Relaxed structures from a DFT study of atomic N adsorbed on α-cristobalite SiO2(101) with 4.9 F per nm²

They can include metastable forms and reference structures, such as a clean host or a free molecule. Learned potentials proposed many of the starting structures, and made any amorphous part.

A slab (F8H8NO56Si32, net moment 1 μB), relaxed in r2SCAN+rVV10 with the first 40 atoms held:
105
Lattice="12.8567 0 0 -2.0524 12.6918 0 0 0 25" pbc="T T F"
H 7.08 2.814 5
H 3.353 5.987 5
H -0.375 9.16 5
H 8.755 12.333 5
H 1.73 0.184 5.474
H 10.859 3.357 5.474
H 7.132 6.53 5.474
H 3.405 9.703 5.474
O 5.86 1.102 6.332
O 2.133 4.275 6.332
O 11.262 7.448 6.332
O 7.535 10.621 6.332
Si 6.589 2.542 6.355
Si 2.862 5.715 6.355
Si -0.866 8.888 6.355
Si 8.264 12.061 6.355
Si 2.254 0.294 6.843
O 9.267 0.518 6.773
Si 11.383 3.467 6.843
O 5.539 3.691 6.773
Si 7.656 6.64 6.843
O 1.812 6.864 6.773
Si 3.929 9.813 6.843
O 10.941 10.037 6.773
O 0 2.816 6.898
O 9.129 5.989 6.898
O 5.402 9.162 6.898
O 1.675 12.335 6.898
Si 5.232 0.017 7.345
O 2.383 1.84 7.29
Si 1.505 3.19 7.345
O 11.512 5.013 7.29
Si 10.634 6.363 7.345
O 7.785 8.186 7.29
Si 6.907 9.536 7.345
O 4.058 11.358 7.29
O 7.806 2.577 7.414
O 4.078 5.75 7.414
O 0.351 8.923 7.414
O 9.48 12.096 7.414
Si 9.101 1.716 7.842
Si 5.376 4.894 7.84
Si 1.649 8.064 7.844
Si 10.779 11.239 7.844
O 10.405 2.671 7.868
O 6.681 5.847 7.865
O 2.952 9.021 7.865
O -0.774 12.194 7.863
O 5.244 0.638 8.843
O 1.538 3.788 8.848
O 10.687 7.014 8.823
O 6.954 10.178 8.827
O 8.857 1.105 9.316
O 5.174 4.302 9.324
O 1.473 7.452 9.327
O 10.603 10.62 9.321
Si 4.667 0.337 10.323
O 9.515 5.276 10.345
Si 10.206 6.733 10.335
O 5.73 8.44 10.32
Si 6.442 9.887 10.327
O 1.841 11.611 10.267
Si 1.124 3.558 10.39
O 0.483 2.08 10.554
O 7.36 3.816 10.729
N 10.993 0.464 10.839
Si 9.428 1.254 10.818
O 3.665 1.516 10.788
Si 5.878 4.444 10.771
O 0.046 4.681 10.808
O 3.609 6.945 10.82
Si 2.141 7.613 10.792
O 9.149 7.865 10.783
O -0.15 9.94 10.796
Si -1.572 10.718 10.778
O 5.382 11.022 10.758
O 9.689 2.795 11.214
O 6.007 5.989 11.22
O 2.31 9.174 11.18
Si 1.319 10.44 11.243
O -1.204 12.232 11.195
Si 8.836 4.154 11.27
Si 5.104 7.316 11.286
O 5.856 0.302 11.408
O 2.401 3.704 11.372
O 11.453 6.791 11.353
O 7.673 9.941 11.367
Si 0.268 0.947 11.674
Si 3.634 2.764 11.822
O 4.997 3.61 11.82
Si -0.125 5.93 11.817
O 1.189 6.857 11.848
Si 8.973 9.101 11.81
O 10.276 10.045 11.836
Si 5.14 12.207 11.825
O 8.428 0.546 11.86
O 11.524 0.832 12.08
F 8.781 4.683 12.748
F 1.296 10.996 12.714
F 5.101 7.867 12.758
F 0.97 1.385 13.004
F 3.46 2.25 13.288
F -0.371 5.394 13.269
F 8.751 8.55 13.259
F 4.963 11.607 13.259

A slab (F8H8NO56Si32, net moment 3 μB), relaxed in r2SCAN+rVV10 with the first 40 atoms held:
105
Lattice="12.8567 0 0 -2.0524 12.6918 0 0 0 25" pbc="T T F"
H 7.08 2.814 5
H 3.353 5.987 5
H -0.375 9.16 5
H 8.755 12.333 5
H 1.73 0.184 5.474
H 10.859 3.357 5.474
H 7.132 6.53 5.474
H 3.405 9.703 5.474
O 5.86 1.102 6.332
O 2.133 4.275 6.332
O 11.262 7.448 6.332
O 7.535 10.621 6.332
Si 6.589 2.542 6.355
Si 2.862 5.715 6.355
Si -0.866 8.888 6.355
Si 8.264 12.061 6.355
Si 2.254 0.294 6.843
O 9.267 0.518 6.773
Si 11.383 3.467 6.843
O 5.539 3.691 6.773
Si 7.656 6.64 6.843
O 1.812 6.864 6.773
Si 3.929 9.813 6.843
O 10.941 10.037 6.773
O 0 2.816 6.898
O 9.129 5.989 6.898
O 5.402 9.162 6.898
O 1.675 12.335 6.898
Si 5.232 0.017 7.345
O 2.383 1.84 7.29
Si 1.505 3.19 7.345
O 11.512 5.013 7.29
Si 10.634 6.363 7.345
O 7.785 8.186 7.29
Si 6.907 9.536 7.345
O 4.058 11.358 7.29
O 7.806 2.577 7.414
O 4.078 5.75 7.414
O 0.351 8.923 7.414
O 9.48 12.096 7.414
Si 9.104 1.718 7.845
Si 5.376 4.892 7.845
Si 1.65 8.064 7.845
Si 10.778 11.238 7.845
O 10.408 2.673 7.866
O 6.68 5.846 7.865
O 2.953 9.02 7.865
O -0.774 12.192 7.865
O 5.263 0.648 8.832
O 1.533 3.819 8.834
O 10.663 6.992 8.834
O 6.938 10.167 8.832
O 8.902 1.125 9.331
O 5.174 4.298 9.33
O 1.456 7.466 9.329
O 10.576 10.645 9.331
Si 4.699 0.382 10.32
O 0.226 2.12 10.323
Si 0.973 3.553 10.323
O 9.354 5.29 10.317
Si 10.101 6.723 10.321
O 5.625 8.466 10.311
Si 6.374 9.897 10.319
O 1.891 11.646 10.315
O 3.663 1.55 10.724
O -0.067 4.717 10.727
O 9.06 7.886 10.725
O 5.333 11.06 10.724
Si 9.505 1.284 10.823
Si 5.78 4.459 10.821
Si 2.054 7.634 10.823
Si -1.678 10.803 10.823
O 10.975 0.622 10.9
O 7.247 3.793 10.897
O 3.523 6.972 10.918
O -0.21 10.141 10.901
O 9.651 2.839 11.234
O 5.93 6.015 11.227
O 2.199 9.194 11.214
O -1.531 12.359 11.234
Si 12.483 1 11.313
Si 8.756 4.172 11.31
Si 5.037 7.348 11.312
Si 1.3 10.522 11.305
O 5.909 0.412 11.387
O 2.185 3.592 11.388
O 11.31 6.759 11.389
O 7.583 9.93 11.387
O 8.515 0.516 11.834
Si 3.494 2.747 11.794
O 4.791 3.697 11.836
Si -0.236 5.918 11.794
O 1.058 6.87 11.83
Si 8.892 9.086 11.794
O 10.189 10.036 11.834
Si 5.166 12.259 11.793
F 12.526 1.563 12.779
F 8.799 4.738 12.775
F 5.105 7.916 12.776
F 1.349 11.082 12.773
F 3.29 2.149 13.227
F -0.435 5.324 13.229
F 8.689 8.491 13.228
F 4.961 11.662 13.226
N 2.426 8.415 14.311
